Relaxed structures from a DFT study of interstitial N at the 1/2⟨111⟩ edge dislocation in Fe (Im-3m)

They can include metastable forms and reference structures, such as a clean host or a free molecule. Learned potentials proposed many of the starting structures, and made any amorphous part.

The defect in the dipole's cell (Fe414N, net moment 945.1 μB), relaxed in RPBE with the first 228 atoms held:
415
Lattice="28.8571 0 0 0.4601 24.302 -2.3368 0 0 7.0104" pbc="T T T"
Fe 0.606 15.337 -1.153
Fe 3.03 15.437 -1.166
Fe 5.468 15.49 -1.177
Fe 7.91 15.481 -1.188
Fe 0.394 19.401 -1.163
Fe 2.925 19.487 -1.174
Fe 5.448 19.534 -1.18
Fe 7.968 19.529 -1.183
Fe 29.063 23.362 -1.181
Fe 2.821 23.474 -1.182
Fe 5.424 23.541 -1.181
Fe 8.023 23.536 -1.177
Fe 2.915 5.142 -0.064
Fe 28.783 9.1 -0.054
Fe 2.311 9.251 -0.061
Fe 26.78 0.944 -0.008
Fe 0.549 1.071 -0.01
Fe 11.109 1.099 -0.01
Fe 3.186 1.189 -0.013
Fe 5.828 1.248 -0.012
Fe 8.47 1.211 -0.008
Fe 16.495 4.833 -0.001
Fe 19.018 4.776 -0.006
Fe 21.538 4.771 -0.01
Fe 24.061 4.819 -0.016
Fe 13.961 4.927 0.011
Fe 26.592 4.905 -0.027
Fe 0.289 5.014 -0.045
Fe 11.392 5.044 0.03
Fe 5.758 5.228 -0.026
Fe 8.711 5.183 0.043
Fe 23.954 8.869 -0.023
Fe 14.227 9.005 0.023
Fe 26.378 8.969 -0.037
Fe 11.831 9.144 0.037
Fe 9.452 9.302 0.034
Fe 4.689 9.391 -0.038
Fe 7.072 9.419 0.002
Fe 28.705 13.234 0.001
Fe 2.25 13.361 -0.005
Fe 4.665 13.447 -0.009
Fe 9.506 13.398 -0.017
Fe 7.088 13.461 -0.014
Fe 2.163 17.444 0.007
Fe 4.634 17.507 -0.006
Fe 7.11 17.518 -0.016
Fe 28.28 21.35 -0.007
Fe 2.012 21.458 -0.012
Fe 4.582 21.529 -0.014
Fe 7.143 21.545 -0.011
Fe 3.989 7.301 1.024
Fe 23.175 6.814 1.149
Fe 25.643 6.891 1.134
Fe 28.095 6.998 1.107
Fe 1.65 7.131 1.064
Fe 27.935 11.119 1.145
Fe 1.472 11.263 1.141
Fe 3.871 11.389 1.146
Fe 8.722 15.464 1.146
Fe 23.259 2.795 1.161
Fe 25.834 2.881 1.157
Fe 12.964 2.98 1.162
Fe 28.434 2.996 1.153
Fe 2.218 3.128 1.152
Fe 10.323 3.118 1.163
Fe 4.911 3.227 1.159
Fe 7.631 3.224 1.157
Fe 18.226 6.809 1.169
Fe 20.7 6.785 1.16
Fe 15.76 6.883 1.184
Fe 13.311 6.99 1.209
Fe 6.277 7.383 1.156
Fe 11.085 11.263 1.173
Fe 6.279 11.443 1.156
Fe 8.687 11.389 1.167
Fe 1.412 15.374 1.179
Fe 3.842 15.461 1.167
Fe 6.282 15.494 1.156
Fe 1.239 19.433 1.169
Fe 3.766 19.508 1.161
Fe 6.288 19.538 1.156
Fe 8.808 19.515 1.152
Fe 1.079 23.402 1.155
Fe 3.69 23.502 1.155
Fe 6.29 23.548 1.157
Fe 8.89 23.518 1.16
Fe 10.902 7.126 1.251
Fe 8.564 7.299 1.29
Fe 27.654 0.986 2.328
Fe 1.427 1.114 2.326
Fe 4.066 1.218 2.324
Fe 6.708 1.246 2.328
Fe 9.35 1.18 2.329
Fe 17.337 4.809 2.334
Fe 19.858 4.768 2.329
Fe 22.378 4.782 2.325
Fe 24.903 4.844 2.318
Fe 14.808 4.893 2.343
Fe 27.439 4.939 2.305
Fe 1.152 5.053 2.284
Fe 3.833 5.187 2.271
Fe 6.786 5.226 2.34
Fe 22.33 8.826 2.321
Fe 24.764 8.898 2.31
Fe 27.182 9.01 2.294
Fe 0.723 9.148 2.278
Fe 3.103 9.303 2.28
Fe 5.483 9.419 2.311
Fe 0.647 13.279 2.336
Fe 3.054 13.396 2.331
Fe 7.895 13.448 2.322
Fe 5.472 13.461 2.327
Fe 2.986 17.47 2.34
Fe 5.46 17.516 2.328
Fe 7.935 17.51 2.319
Fe 29.146 21.389 2.329
Fe 2.87 21.486 2.324
Fe 5.436 21.541 2.324
Fe 7.997 21.536 2.327
Fe 12.255 5.003 2.36
Fe 9.629 5.136 2.378
Fe 15.03 8.964 2.354
Fe 12.627 9.095 2.37
Fe 10.243 9.249 2.376
Fe 7.866 9.39 2.351
Fe 0.522 17.382 2.358
Fe 28.905 7.039 3.431
Fe 2.44 7.182 3.382
Fe 4.756 7.35 3.377
Fe 24.116 2.819 3.496
Fe 13.833 2.939 3.498
Fe 26.697 2.917 3.492
Fe 0.451 3.039 3.488
Fe 11.209 3.071 3.5
Fe 3.111 3.171 3.49
Fe 5.817 3.244 3.495
Fe 8.532 3.199 3.496
Fe 19.05 6.795 3.502
Fe 21.525 6.789 3.493
Fe 23.999 6.835 3.481
Fe 16.581 6.854 3.515
Fe 26.463 6.924 3.462
Fe 14.125 6.951 3.536
Fe 26.337 11.027 3.485
Fe 28.733 11.167 3.479
Fe 2.27 11.309 3.478
Fe 4.673 11.418 3.485
Fe 7.082 11.437 3.497
Fe 9.487 11.352 3.507
Fe 28.659 15.296 3.527
Fe 2.22 15.408 3.512
Fe 4.654 15.479 3.5
Fe 7.096 15.491 3.49
Fe 2.083 19.462 3.503
Fe 4.607 19.524 3.496
Fe 7.127 19.537 3.492
Fe 28.189 23.32 3.493
Fe 1.951 23.44 3.492
Fe 4.557 23.525 3.493
Fe 7.157 23.547 3.496
Fe 9.758 23.492 3.498
Fe 11.698 7.077 3.571
Fe 9.333 7.237 3.621
Fe 7.034 7.377 3.561
Fe 28.29 4.976 4.635
Fe 2.024 5.096 4.615
Fe 4.773 5.219 4.62
Fe 25.572 8.932 4.641
Fe 27.984 9.053 4.625
Fe 1.518 9.198 4.612
Fe 3.895 9.351 4.624
Fe 25.907 0.903 4.666
Fe 28.53 1.028 4.664
Fe 10.23 1.141 4.664
Fe 2.307 1.154 4.661
Fe 4.947 1.239 4.66
Fe 7.589 1.234 4.666
Fe 18.177 4.79 4.668
Fe 20.698 4.767 4.664
Fe 23.219 4.798 4.66
Fe 15.652 4.861 4.676
Fe 25.747 4.873 4.651
Fe 13.11 4.964 4.69
Fe 10.52 5.088 4.71
Fe 7.771 5.216 4.704
Fe 23.143 8.844 4.654
Fe 13.426 9.048 4.701
Fe 11.036 9.196 4.713
Fe 6.278 9.429 4.661
Fe 8.66 9.35 4.698
Fe 27.906 13.187 4.677
Fe 1.448 13.322 4.671
Fe 3.859 13.425 4.666
Fe 8.701 13.426 4.658
Fe 6.28 13.466 4.662
Fe 1.342 17.415 4.688
Fe 3.81 17.491 4.672
Fe 6.285 17.52 4.662
Fe 8.759 17.496 4.652
Fe 1.152 21.425 4.664
Fe 3.726 21.51 4.661
Fe 6.29 21.546 4.662
Fe 8.852 21.521 4.665
Fe 3.219 7.24 5.703
Fe 24.974 2.848 5.832
Fe 12.089 3.024 5.836
Fe 27.563 2.955 5.827
Fe 1.332 3.083 5.825
Fe 4.009 3.205 5.829
Fe 6.725 3.243 5.831
Fe 9.43 3.163 5.835
Fe 17.403 6.829 5.847
Fe 19.875 6.787 5.836
Fe 22.351 6.799 5.826
Fe 24.822 6.861 5.813
Fe 27.28 6.96 5.791
Fe 0.853 7.084 5.754
Fe 5.519 7.377 5.761
Fe 27.137 11.072 5.82
Fe 0.674 11.216 5.814
Fe 10.287 11.309 5.845
Fe 3.07 11.352 5.816
Fe 5.476 11.437 5.826
Fe 7.885 11.418 5.837
Fe 14.941 6.915 5.864
Fe 12.502 7.032 5.894
Fe 10.112 7.178 5.942
Fe 7.797 7.349 5.946
Fe 19.92 14.865 -1.198
Fe 22.308 14.899 -1.151
Fe 17.538 15.011 -1.247
Fe 15.152 15.16 -1.236
Fe 12.754 15.299 -1.216
Fe 10.34 15.411 -1.2
Fe 18.237 19.152 -1.178
Fe 15.573 19.269 -1.228
Fe 13.013 19.382 -1.205
Fe 10.486 19.474 -1.191
Fe 18.514 23.108 -1.173
Fe 21.162 23.058 -1.171
Fe 23.802 23.118 -1.173
Fe 15.871 23.219 -1.173
Fe 26.439 23.236 -1.178
Fe 13.241 23.346 -1.176
Fe 10.625 23.462 -1.176
Fe 24.68 15.054 -1.127
Fe 27.062 15.207 -1.134
Fe 21.27 19.068 -1.134
Fe 24.089 19.167 -1.117
Fe 26.703 19.293 -1.141
Fe 19.192 16.954 -0.148
Fe 16.861 17.13 -0.149
Fe 14.469 17.274 -0.085
Fe 18.964 0.776 -0.009
Fe 21.563 0.766 -0.007
Fe 24.166 0.833 -0.007
Fe 16.355 0.856 -0.008
Fe 13.738 0.97 -0.01
Fe 19.075 8.819 -0.004
Fe 21.518 8.81 -0.014
Fe 16.642 8.89 0.007
Fe 21.518 12.846 -0.015
Fe 19.103 12.871 -0.024
Fe 23.922 12.948 0.003
Fe 16.698 12.989 -0.035
Fe 14.304 13.137 -0.031
Fe 26.313 13.09 0.007
Fe 11.91 13.28 -0.023
Fe 28.564 17.346 0.031
Fe 12.034 17.39 -0.048
Fe 9.579 17.476 -0.028
Fe 20.253 21.05 0.01
Fe 22.984 21.101 0.002
Fe 17.54 21.164 0.001
Fe 25.66 21.226 0
Fe 14.884 21.292 -0.016
Fe 12.28 21.41 -0.015
Fe 9.705 21.501 -0.01
Fe 21.474 16.909 0.072
Fe 23.772 17.067 0.121
Fe 26.137 17.223 0.068
Fe 18.33 14.927 1.097
Fe 15.943 15.102 1.092
Fe 13.553 15.256 1.114
Fe 11.145 15.377 1.132
Fe 16.413 19.227 1.101
Fe 13.854 19.345 1.126
Fe 11.325 19.447 1.142
Fe 18.134 2.788 1.158
Fe 20.697 2.761 1.16
Fe 15.56 2.869 1.161
Fe 20.707 10.827 1.155
Fe 18.283 10.869 1.159
Fe 23.129 10.874 1.153
Fe 15.873 10.976 1.164
Fe 25.538 10.982 1.15
Fe 13.476 11.116 1.169
Fe 20.717 14.848 1.151
Fe 23.101 14.947 1.197
Fe 25.472 15.108 1.21
Fe 27.861 15.253 1.196
Fe 19.183 19.105 1.152
Fe 22.249 19.081 1.219
Fe 24.976 19.213 1.211
Fe 27.557 19.331 1.188
Fe 19.399 23.085 1.158
Fe 22.044 23.074 1.161
Fe 16.749 23.18 1.165
Fe 24.682 23.155 1.161
Fe 14.116 23.304 1.161
Fe 27.315 23.278 1.157
Fe 11.496 23.427 1.161
Fe 17.576 16.989 2.131
Fe 19.964 16.833 2.244
Fe 15.253 17.226 2.239
Fe 17.227 0.821 2.327
Fe 19.832 0.764 2.327
Fe 22.43 0.782 2.33
Fe 14.611 0.929 2.327
Fe 25.036 0.867 2.33
Fe 11.985 1.057 2.327
Fe 19.888 8.809 2.33
Fe 17.451 8.861 2.34
Fe 19.907 12.845 2.316
Fe 17.497 12.942 2.306
Fe 22.318 12.875 2.33
Fe 24.719 12.993 2.342
Fe 15.101 13.086 2.304
Fe 27.11 13.139 2.342
Fe 12.708 13.234 2.311
Fe 10.308 13.362 2.318
Fe 12.842 17.355 2.281
Fe 10.398 17.452 2.304
Fe 21.185 21.072 2.333
Fe 23.887 21.139 2.338
Fe 18.438 21.157 2.339
Fe 15.762 21.252 2.324
Fe 26.54 21.27 2.336
Fe 13.143 21.374 2.321
Fe 10.562 21.475 2.325
Fe 22.231 16.947 2.447
Fe 24.552 17.126 2.44
Fe 26.94 17.267 2.39
N 18.834 18.165 2.924
Fe 16.735 15.043 3.434
Fe 14.351 15.207 3.443
Fe 17.312 19.195 3.438
Fe 16.42 2.837 3.497
Fe 18.989 2.772 3.495
Fe 21.551 2.766 3.498
Fe 19.089 10.846 3.495
Fe 21.515 10.835 3.491
Fe 16.675 10.937 3.499
Fe 23.933 10.906 3.489
Fe 14.274 11.068 3.504
Fe 11.882 11.214 3.509
Fe 19.122 14.88 3.464
Fe 21.514 14.864 3.506
Fe 23.89 14.999 3.542
Fe 26.265 15.157 3.544
Fe 11.949 15.34 3.464
Fe 9.531 15.44 3.479
Fe 20.361 19.119 3.536
Fe 14.719 19.31 3.455
Fe 25.842 19.255 3.541
Fe 12.169 19.416 3.475
Fe 28.406 19.367 3.517
Fe 9.645 19.497 3.486
Fe 17.63 23.148 3.505
Fe 20.281 23.069 3.5
Fe 22.922 23.088 3.5
Fe 25.561 23.194 3.497
Fe 14.993 23.262 3.5
Fe 12.368 23.387 3.498
Fe 23.187 19.12 3.559
Fe 18.441 17.029 4.504
Fe 18.298 12.902 4.65
Fe 15.899 13.039 4.641
Fe 13.507 13.186 4.646
Fe 16.07 17.179 4.556
Fe 13.661 17.317 4.604
Fe 11.218 17.423 4.635
Fe 18.096 0.797 4.664
Fe 20.698 0.762 4.665
Fe 23.298 0.805 4.668
Fe 15.484 0.891 4.665
Fe 12.862 1.013 4.663
Fe 18.262 8.837 4.674
Fe 20.703 8.805 4.663
Fe 15.834 8.925 4.686
Fe 20.71 12.844 4.659
Fe 23.12 12.908 4.673
Fe 25.516 13.041 4.681
Fe 11.11 13.323 4.653
Fe 20.747 16.875 4.695
Fe 27.752 17.308 4.715
Fe 19.374 21.095 4.687
Fe 22.088 21.075 4.674
Fe 16.658 21.203 4.663
Fe 24.777 21.183 4.676
Fe 14.014 21.333 4.657
Fe 27.413 21.311 4.67
Fe 11.42 21.445 4.661
Fe 23.014 17.004 4.801
Fe 25.346 17.175 4.759
Fe 17.278 2.81 5.832
Fe 19.843 2.763 5.833
Fe 22.405 2.778 5.835
Fe 14.697 2.903 5.836
Fe 19.898 10.832 5.83
Fe 22.324 10.848 5.826
Fe 17.478 10.9 5.835
Fe 24.737 10.942 5.825
Fe 15.073 11.022 5.839
Fe 12.679 11.165 5.845

The defect in the dipole's cell (Fe414N, net moment 944.6 μB), relaxed in RPBE with the first 230 atoms held:
415
Lattice="28.8571 0 0 0.4601 24.302 -2.3368 0 0 7.0104" pbc="T T T"
Fe 3.03 15.437 -1.166
Fe 10.342 15.411 -1.198
Fe 5.468 15.49 -1.177
Fe 7.91 15.481 -1.188
Fe 2.925 19.487 -1.174
Fe 5.448 19.534 -1.18
Fe 7.968 19.529 -1.183
Fe 10.491 19.472 -1.189
Fe 2.821 23.474 -1.182
Fe 5.424 23.541 -1.181
Fe 8.023 23.536 -1.177
Fe 10.628 23.46 -1.176
Fe 2.915 5.142 -0.064
Fe 28.783 9.1 -0.054
Fe 2.311 9.251 -0.061
Fe 0.549 1.071 -0.01
Fe 11.109 1.099 -0.01
Fe 3.186 1.189 -0.013
Fe 5.828 1.248 -0.012
Fe 8.47 1.211 -0.008
Fe 16.495 4.833 -0.001
Fe 13.961 4.927 0.011
Fe 26.592 4.905 -0.027
Fe 0.289 5.014 -0.045
Fe 11.392 5.044 0.03
Fe 5.758 5.228 -0.026
Fe 8.711 5.183 0.043
Fe 19.075 8.824 -0.002
Fe 21.517 8.815 -0.012
Fe 16.642 8.893 0.009
Fe 23.954 8.869 -0.023
Fe 14.227 9.005 0.023
Fe 26.378 8.969 -0.037
Fe 11.831 9.144 0.037
Fe 9.452 9.302 0.034
Fe 4.689 9.391 -0.038
Fe 7.072 9.419 0.002
Fe 28.705 13.234 0.001
Fe 11.911 13.28 -0.021
Fe 2.25 13.361 -0.005
Fe 4.665 13.447 -0.009
Fe 9.506 13.398 -0.017
Fe 7.088 13.461 -0.014
Fe 2.163 17.444 0.007
Fe 4.634 17.507 -0.006
Fe 7.11 17.518 -0.016
Fe 9.582 17.476 -0.026
Fe 4.582 21.529 -0.014
Fe 7.143 21.545 -0.011
Fe 9.708 21.5 -0.01
Fe 3.989 7.301 1.024
Fe 23.175 6.814 1.149
Fe 25.643 6.891 1.134
Fe 28.095 6.998 1.107
Fe 1.65 7.131 1.064
Fe 27.935 11.119 1.145
Fe 1.472 11.263 1.141
Fe 3.871 11.389 1.146
Fe 11.15 15.378 1.134
Fe 8.722 15.464 1.146
Fe 12.964 2.98 1.162
Fe 28.434 2.996 1.153
Fe 2.218 3.128 1.152
Fe 10.323 3.118 1.163
Fe 4.911 3.227 1.159
Fe 7.631 3.224 1.157
Fe 18.226 6.809 1.169
Fe 20.7 6.785 1.16
Fe 15.76 6.883 1.184
Fe 13.311 6.99 1.209
Fe 6.277 7.383 1.156
Fe 15.874 10.981 1.167
Fe 25.536 10.984 1.151
Fe 13.477 11.117 1.171
Fe 11.085 11.263 1.173
Fe 6.279 11.443 1.156
Fe 8.687 11.389 1.167
Fe 1.412 15.374 1.179
Fe 3.842 15.461 1.167
Fe 6.282 15.494 1.156
Fe 3.766 19.508 1.161
Fe 6.288 19.538 1.156
Fe 8.808 19.515 1.152
Fe 11.499 23.423 1.161
Fe 3.69 23.502 1.155
Fe 6.29 23.548 1.157
Fe 8.89 23.518 1.16
Fe 10.902 7.126 1.251
Fe 8.564 7.299 1.29
Fe 1.427 1.114 2.326
Fe 11.988 1.054 2.325
Fe 4.066 1.218 2.324
Fe 6.708 1.246 2.328
Fe 9.35 1.18 2.329
Fe 24.903 4.844 2.318
Fe 14.808 4.893 2.343
Fe 27.439 4.939 2.305
Fe 1.152 5.053 2.284
Fe 3.833 5.187 2.271
Fe 6.786 5.226 2.34
Fe 19.888 8.814 2.332
Fe 22.33 8.826 2.321
Fe 17.452 8.864 2.342
Fe 24.764 8.898 2.31
Fe 27.182 9.01 2.294
Fe 0.723 9.148 2.278
Fe 3.103 9.303 2.28
Fe 5.483 9.419 2.311
Fe 12.71 13.235 2.315
Fe 0.647 13.279 2.336
Fe 3.054 13.396 2.331
Fe 7.895 13.448 2.322
Fe 10.309 13.363 2.319
Fe 5.472 13.461 2.327
Fe 2.986 17.47 2.34
Fe 5.46 17.516 2.328
Fe 7.935 17.51 2.319
Fe 10.404 17.451 2.306
Fe 2.87 21.486 2.324
Fe 5.436 21.541 2.324
Fe 7.997 21.536 2.327
Fe 10.565 21.472 2.327
Fe 12.255 5.003 2.36
Fe 9.629 5.136 2.378
Fe 15.03 8.964 2.354
Fe 12.627 9.095 2.37
Fe 10.243 9.249 2.376
Fe 7.866 9.39 2.351
Fe 28.905 7.039 3.431
Fe 2.44 7.182 3.382
Fe 4.756 7.35 3.377
Fe 13.833 2.939 3.498
Fe 0.451 3.039 3.488
Fe 11.209 3.071 3.5
Fe 3.111 3.171 3.49
Fe 5.817 3.244 3.495
Fe 8.532 3.199 3.496
Fe 19.05 6.795 3.502
Fe 21.525 6.789 3.493
Fe 23.999 6.835 3.481
Fe 16.581 6.854 3.515
Fe 26.463 6.924 3.462
Fe 14.125 6.951 3.536
Fe 16.676 10.941 3.502
Fe 26.337 11.027 3.485
Fe 14.275 11.069 3.506
Fe 11.882 11.214 3.51
Fe 28.733 11.167 3.479
Fe 2.27 11.309 3.478
Fe 4.673 11.418 3.485
Fe 7.082 11.437 3.497
Fe 9.487 11.352 3.507
Fe 11.955 15.34 3.467
Fe 2.22 15.408 3.512
Fe 9.533 15.44 3.479
Fe 4.654 15.479 3.5
Fe 7.096 15.491 3.49
Fe 4.607 19.524 3.496
Fe 7.127 19.537 3.492
Fe 9.649 19.496 3.487
Fe 1.951 23.44 3.492
Fe 4.557 23.525 3.493
Fe 7.157 23.547 3.496
Fe 9.758 23.492 3.498
Fe 11.698 7.077 3.571
Fe 9.333 7.237 3.621
Fe 7.034 7.377 3.561
Fe 28.29 4.976 4.635
Fe 2.024 5.096 4.615
Fe 4.773 5.219 4.62
Fe 25.572 8.932 4.641
Fe 27.984 9.053 4.625
Fe 1.518 9.198 4.612
Fe 3.895 9.351 4.624
Fe 13.508 13.187 4.65
Fe 11.225 17.422 4.637
Fe 10.23 1.141 4.664
Fe 2.307 1.154 4.661
Fe 4.947 1.239 4.66
Fe 7.589 1.234 4.666
Fe 15.652 4.861 4.676
Fe 25.747 4.873 4.651
Fe 13.11 4.964 4.69
Fe 10.52 5.088 4.71
Fe 7.771 5.216 4.704
Fe 18.263 8.841 4.675
Fe 20.703 8.811 4.664
Fe 23.143 8.844 4.654
Fe 15.835 8.926 4.686
Fe 13.426 9.048 4.701
Fe 11.036 9.196 4.713
Fe 6.278 9.429 4.661
Fe 8.66 9.35 4.698
Fe 1.448 13.322 4.671
Fe 11.11 13.323 4.654
Fe 3.859 13.425 4.666
Fe 8.701 13.426 4.658
Fe 6.28 13.466 4.662
Fe 3.81 17.491 4.672
Fe 6.285 17.52 4.662
Fe 8.759 17.496 4.652
Fe 3.726 21.51 4.661
Fe 6.29 21.546 4.662
Fe 8.852 21.521 4.665
Fe 3.219 7.24 5.703
Fe 12.089 3.024 5.836
Fe 27.563 2.955 5.827
Fe 1.332 3.083 5.825
Fe 4.009 3.205 5.829
Fe 6.725 3.243 5.831
Fe 9.43 3.163 5.835
Fe 17.403 6.829 5.847
Fe 19.875 6.787 5.836
Fe 22.351 6.799 5.826
Fe 24.822 6.861 5.813
Fe 27.28 6.96 5.791
Fe 0.853 7.084 5.754
Fe 5.519 7.377 5.761
Fe 15.074 11.024 5.842
Fe 27.137 11.072 5.82
Fe 0.674 11.216 5.814
Fe 12.679 11.165 5.846
Fe 10.287 11.309 5.845
Fe 3.07 11.352 5.816
Fe 5.476 11.437 5.826
Fe 7.885 11.418 5.837
Fe 14.941 6.915 5.864
Fe 12.502 7.032 5.894
Fe 10.112 7.178 5.942
Fe 7.797 7.349 5.946
Fe 19.907 14.871 -1.173
Fe 17.528 14.993 -1.215
Fe 15.15 15.156 -1.225
Fe 0.607 15.335 -1.153
Fe 12.756 15.299 -1.212
Fe 18.278 19.119 -1.219
Fe 15.599 19.257 -1.222
Fe 0.401 19.401 -1.159
Fe 13.028 19.377 -1.204
Fe 18.496 23.121 -1.21
Fe 21.152 23.103 -1.221
Fe 23.787 23.109 -1.175
Fe 15.865 23.213 -1.194
Fe 26.434 23.237 -1.178
Fe 13.243 23.34 -1.182
Fe 29.064 23.364 -1.18
Fe 22.295 14.898 -1.139
Fe 24.675 15.046 -1.125
Fe 27.06 15.203 -1.136
Fe 21.33 19.05 -1.115
Fe 24.131 19.153 -1.11
Fe 26.719 19.29 -1.135
Fe 19.173 16.953 -0.094
Fe 16.86 17.112 -0.126
Fe 14.48 17.27 -0.076
Fe 20.122 21.234 -0.133
Fe 18.961 0.781 -0.031
Fe 21.567 0.787 -0.027
Fe 24.165 0.834 -0.01
Fe 16.352 0.852 -0.022
Fe 26.779 0.945 -0.008
Fe 13.736 0.966 -0.018
Fe 19.018 4.782 -0.009
Fe 21.539 4.777 -0.013
Fe 24.062 4.822 -0.018
Fe 19.097 12.876 -0.008
Fe 21.508 12.858 0.004
Fe 23.916 12.946 0.009
Fe 16.696 12.99 -0.021
Fe 14.304 13.137 -0.025
Fe 26.311 13.088 0.008
Fe 28.568 17.343 0.031
Fe 12.043 17.389 -0.045
Fe 22.954 21.081 0.002
Fe 17.533 21.16 -0.039
Fe 25.659 21.227 0.004
Fe 14.899 21.278 -0.023
Fe 12.289 21.404 -0.015
Fe 28.285 21.354 -0.002
Fe 2.014 21.459 -0.011
Fe 21.457 16.875 0.093
Fe 23.772 17.034 0.108
Fe 26.141 17.213 0.066
N 21.189 19.982 0.628
Fe 18.317 14.942 1.134
Fe 15.944 15.103 1.112
Fe 13.557 15.255 1.119
Fe 19.387 19.109 1.129
Fe 16.504 19.212 1.104
Fe 13.882 19.34 1.127
Fe 11.335 19.444 1.144
Fe 19.369 23.118 1.144
Fe 22.031 23.098 1.148
Fe 16.743 23.176 1.141
Fe 18.131 2.794 1.152
Fe 20.697 2.772 1.151
Fe 23.262 2.803 1.155
Fe 15.558 2.867 1.156
Fe 25.835 2.882 1.156
Fe 20.704 10.834 1.164
Fe 18.282 10.874 1.166
Fe 23.126 10.876 1.158
Fe 20.7 14.859 1.181
Fe 23.089 14.937 1.21
Fe 25.468 15.1 1.212
Fe 27.859 15.25 1.196
Fe 25.035 19.197 1.22
Fe 27.571 19.328 1.192
Fe 1.245 19.433 1.172
Fe 24.675 23.155 1.157
Fe 14.118 23.296 1.152
Fe 27.314 23.281 1.157
Fe 1.081 23.404 1.156
Fe 22.536 18.925 1.273
Fe 17.639 17.058 2.201
Fe 15.284 17.226 2.245
Fe 17.219 0.827 2.314
Fe 19.823 0.783 2.31
Fe 22.428 0.794 2.316
Fe 14.609 0.926 2.318
Fe 25.034 0.869 2.328
Fe 27.654 0.987 2.328
Fe 17.335 4.813 2.333
Fe 19.858 4.774 2.326
Fe 22.38 4.786 2.322
Fe 17.495 12.946 2.32
Fe 19.899 12.856 2.334
Fe 22.311 12.876 2.344
Fe 24.715 12.991 2.347
Fe 15.101 13.087 2.313
Fe 27.109 13.137 2.343
Fe 19.925 16.911 2.306
Fe 12.86 17.353 2.283
Fe 21.186 21.026 2.282
Fe 18.439 21.115 2.295
Fe 23.912 21.136 2.346
Fe 15.779 21.23 2.307
Fe 26.552 21.273 2.339
Fe 13.154 21.364 2.318
Fe 29.151 21.392 2.332
Fe 24.541 17.119 2.435
Fe 26.943 17.262 2.39
Fe 0.525 17.38 2.359
Fe 22.211 16.915 2.472
Fe 17.384 19.165 3.441
Fe 16.416 2.839 3.491
Fe 18.986 2.782 3.489
Fe 21.55 2.776 3.489
Fe 24.117 2.824 3.493
Fe 26.698 2.918 3.492
Fe 21.513 10.839 3.499
Fe 19.089 10.851 3.503
Fe 23.932 10.906 3.493
Fe 19.112 14.899 3.485
Fe 21.496 14.864 3.532
Fe 16.736 15.048 3.452
Fe 14.355 15.208 3.452
Fe 26.261 15.155 3.544
Fe 28.66 15.294 3.527
Fe 14.739 19.301 3.456
Fe 12.18 19.412 3.476
Fe 28.415 19.365 3.522
Fe 2.086 19.462 3.505
Fe 17.628 23.134 3.471
Fe 20.282 23.061 3.454
Fe 22.923 23.096 3.485
Fe 25.56 23.195 3.495
Fe 14.993 23.252 3.484
Fe 28.191 23.323 3.495
Fe 12.37 23.382 3.495
Fe 23.879 14.995 3.551
Fe 20.243 19.065 3.572
Fe 23.236 19.105 3.594
Fe 25.866 19.249 3.55
Fe 18.41 16.993 4.548
Fe 16.079 17.176 4.566
Fe 13.673 17.314 4.609
Fe 19.328 21.096 4.612
Fe 22.072 21.075 4.623
Fe 16.657 21.189 4.64
Fe 18.085 0.809 4.654
Fe 20.691 0.778 4.653
Fe 23.297 0.811 4.66
Fe 15.481 0.888 4.655
Fe 25.907 0.906 4.665
Fe 12.862 1.009 4.659
Fe 28.53 1.03 4.664
Fe 18.176 4.795 4.667
Fe 20.698 4.772 4.662
Fe 23.221 4.802 4.657
Fe 20.703 12.848 4.676
Fe 18.295 12.906 4.662
Fe 23.115 12.908 4.682
Fe 15.898 13.038 4.65
Fe 25.514 13.039 4.683
Fe 27.907 13.186 4.677
Fe 20.694 16.901 4.713
Fe 27.752 17.305 4.715
Fe 1.344 17.414 4.688
Fe 24.78 21.181 4.681
Fe 14.023 21.323 4.652
Fe 27.418 21.314 4.675
Fe 1.155 21.427 4.666
Fe 11.425 21.44 4.661
Fe 22.985 16.999 4.808
Fe 25.336 17.169 4.753
Fe 17.274 2.814 5.828
Fe 19.841 2.774 5.826
Fe 22.407 2.788 5.827
Fe 14.696 2.902 5.833
Fe 24.975 2.851 5.83
Fe 19.896 10.837 5.839
Fe 17.478 10.903 5.84
Fe 22.32 10.854 5.834
Fe 24.735 10.942 5.827
